Relaxed structures from a DFT study of H2O2 adsorbed on bare NiSi(010), in the setting Pnma, whose b is the shortest axis

They can include metastable forms and reference structures, such as a clean host or a free molecule. Learned potentials proposed many of the starting structures, and made any amorphous part.

A slab (H2Ni40O2Si40), relaxed in RPBE with the first 32 atoms held:
84
Lattice="10.3644 0 0 0 11.2968 0 0 0 24.4368" pbc="T T F"
Si 4.257 0.476 5.091
Si 9.44 0.476 5.091
Si 1.666 2.347 5.091
Si 6.848 2.347 5.091
Ni 5.14 3.889 5.091
Ni 10.322 3.889 5.091
Ni 2.549 4.584 5.091
Ni 7.731 4.584 5.091
Si 4.257 6.125 5.091
Si 9.44 6.125 5.091
Si 1.666 7.996 5.091
Si 6.848 7.996 5.091
Ni 5.14 9.537 5.091
Ni 10.322 9.537 5.091
Ni 2.549 10.232 5.091
Ni 7.731 10.232 5.091
Ni 2.633 1.065 6.795
Ni 7.816 1.065 6.795
Ni 0.042 1.759 6.795
Ni 5.224 1.759 6.795
Si 3.516 3.301 6.795
Si 8.699 3.301 6.795
Si 0.924 5.171 6.795
Si 6.107 5.171 6.795
Ni 2.633 6.713 6.795
Ni 7.816 6.713 6.795
Ni 0.042 7.408 6.795
Ni 5.224 7.408 6.795
Si 3.516 8.95 6.795
Si 8.699 8.95 6.795
Si 0.924 10.82 6.795
Si 6.107 10.82 6.795
Si 4.248 5.913 8.312
Si 9.433 5.924 8.316
Si 1.655 8.2 8.309
Si 6.845 8.205 8.317
Ni 5.11 3.768 8.543
Ni 10.304 3.768 8.532
Ni 2.506 4.445 8.53
Ni 7.691 4.458 8.513
Ni 5.102 9.673 8.533
Ni 10.28 9.667 8.512
Ni 2.526 10.347 8.522
Ni 7.708 10.357 8.538
Si 4.235 0.592 8.562
Si 9.428 0.611 8.599
Si 1.652 2.217 8.593
Si 6.83 2.229 8.573
Ni 2.622 6.737 9.718
Ni 7.805 6.738 9.736
Ni 0.029 7.388 9.734
Ni 5.216 7.382 9.722
Si 3.485 8.848 10.05
Si 0.896 5.263 10.062
Si 6.075 5.27 10.063
Si 8.662 8.863 10.066
Ni 2.616 1.103 10.441
Ni 7.763 1.119 10.439
Ni 5.168 1.713 10.395
Si 3.485 3.348 10.404
Si 8.77 3.373 10.365
Si 0.98 10.755 10.361
Si 6.104 10.765 10.396
Ni 0.024 1.704 10.491
Si 6.774 2.869 11.728
Ni 2.495 5.085 11.695
Ni 7.712 5.066 11.681
Si 4.342 6.57 11.748
Ni 5.085 9.047 11.685
Ni 10.296 9.061 11.683
Ni 5.044 4.303 11.78
Ni 10.275 4.286 11.799
Si 9.56 6.547 11.759
Si 1.759 7.54 11.76
Si 6.942 7.573 11.751
Ni 2.476 9.794 11.783
Ni 7.649 9.837 11.798
Si 9.382 11.278 11.788
Si 4.188 0.019 11.932
Si 1.617 2.748 12.016
O 4.387 0.67 13.497
O 1.919 2.262 13.58
H 2.741 1.756 13.741
H 4.649 0.015 14.163
